Relaxed structures: Fm-3m Ag(111) on R-3m Th3N4(0001)

7 cells of Ag(111) on 4 of Th3N4(0001), with [3-1-2] along [1-210]; the film is strained by +1.4% and +1.4% in the plane and −0.9% along its normal. The learned potential PET-MAD placed the film on the substrate, for up to three pairs of terminations. DFT then relaxed up to 6 Å on each side of the interface, with the rest of the substrate held and the rest of the film rigid, and the same atoms of each slab alone.

The interface (Ag35N32Th24), relaxed in r2SCAN+rVV10:
91
Lattice="7.744 0 0 -3.872 6.7065 0 0 0 40.96" pbc="T T F"
N 1.919 1.102 6.522
N 5.792 1.102 6.522
N -0.017 4.456 6.522
N 3.855 4.456 6.522
Th -0.017 2.219 7.093
Th 3.855 2.219 7.093
Th -1.953 5.572 7.093
Th 1.919 5.572 7.093
N -1.931 3.352 8.916
N 1.941 3.352 8.916
N -3.867 6.705 8.916
N 0.005 6.705 8.916
Th 1.921 1.105 10.125
Th 5.793 1.105 10.125
Th -0.014 4.458 10.125
Th 3.857 4.458 10.125
N 0 2.236 11.309
N 3.872 2.236 11.309
N -1.936 5.589 11.309
N 1.936 5.589 11.309
Th 0 0 13.153
Th 3.872 0 13.153
Th -1.936 3.353 13.153
Th 1.936 3.353 13.153
N 1.936 1.118 13.728
N 5.808 1.118 13.728
N 0 4.471 13.728
N 3.872 4.471 13.728
N 0 0 15.604
N 3.872 0 15.604
N -1.936 3.353 15.604
N 1.936 3.353 15.604
Th 1.936 1.118 16.18
Th 5.808 1.118 16.18
Th 0 4.471 16.18
Th 3.872 4.471 16.18
N 0 2.236 18.023
N 3.872 2.236 18.023
N -1.936 5.589 18.023
N 1.936 5.589 18.023
Th 3.87 0.004 19.222
Th 1.937 3.347 19.227
Th 5.807 3.353 19.175
Th -3.866 6.702 19.231
N 1.945 1.114 20.344
N 5.815 1.152 20.418
N 3.9 4.442 20.399
N -0.034 4.458 20.421
Th -0.029 2.229 22.189
Th 3.883 2.254 22.186
Th -1.909 5.565 22.186
Th 1.937 5.586 22.282
N 3.866 0.032 22.685
N 1.917 3.321 22.683
N -3.831 6.691 22.67
N 5.807 3.352 22.856
Ag 3.598 0.658 25.077
Ag 1.51 2.75 25.078
Ag -3.124 6.608 25.078
Ag 6.325 1.744 25.201
Ag 4.204 3.705 25.189
Ag -0.786 4.554 25.187
Ag 1.955 5.572 25.391
Ag 1.948 1.098 27.407
Ag 6.944 0.183 27.537
Ag 4.693 2.035 27.467
Ag -0.232 3.012 27.472
Ag 2.537 3.937 27.535
Ag -2.481 4.962 27.466
Ag 0.244 5.882 27.532
Ag 5.268 0.453 29.804
Ag 0.289 1.411 29.804
Ag 3.055 2.369 29.804
Ag 5.821 3.327 29.804
Ag 0.843 4.285 29.804
Ag 3.608 5.243 29.804
Ag -1.37 6.201 29.804
Ag 3.612 0.772 32.128
Ag 6.378 1.73 32.128
Ag 1.4 2.688 32.128
Ag 4.165 3.646 32.128
Ag -0.813 4.604 32.128
Ag 1.953 5.562 32.128
Ag -3.026 6.52 32.128
Ag 6.929 0.134 34.46
Ag 1.951 1.092 34.46
Ag 4.716 2.05 34.46
Ag -0.262 3.009 34.46
Ag 2.504 3.967 34.46
Ag -2.474 4.925 34.46
Ag 0.291 5.883 34.46

The strained slab of Fm-3m Ag(111) alone (Ag35), relaxed in r2SCAN+rVV10:
35
Lattice="7.744 0 0 -3.872 6.7065 0 0 0 22.4" pbc="T T F"
Ag 3.601 0.808 6.548
Ag 6.367 1.766 6.549
Ag 1.389 2.724 6.548
Ag 4.155 3.682 6.548
Ag -0.824 4.64 6.548
Ag 1.942 5.598 6.548
Ag -3.036 6.557 6.548
Ag 6.921 0.169 8.879
Ag 1.942 1.127 8.88
Ag 4.709 2.085 8.879
Ag -0.27 3.044 8.879
Ag 2.496 4.001 8.88
Ag -2.483 4.959 8.879
Ag 0.283 5.917 8.879
Ag 5.26 0.488 11.196
Ag 0.281 1.446 11.196
Ag 3.047 2.404 11.196
Ag -1.931 3.362 11.196
Ag 0.834 4.32 11.196
Ag 3.6 5.278 11.196
Ag -1.378 6.237 11.196
Ag 3.604 0.807 13.521
Ag 6.37 1.765 13.521
Ag 1.391 2.723 13.521
Ag 4.157 3.681 13.521
Ag -0.821 4.639 13.521
Ag 1.945 5.597 13.521
Ag -3.034 6.555 13.521
Ag 6.921 0.169 15.852
Ag 1.942 1.127 15.852
Ag 4.708 2.086 15.852
Ag -0.27 3.044 15.852
Ag 2.496 4.002 15.852
Ag -2.483 4.96 15.852
Ag 0.283 5.918 15.852
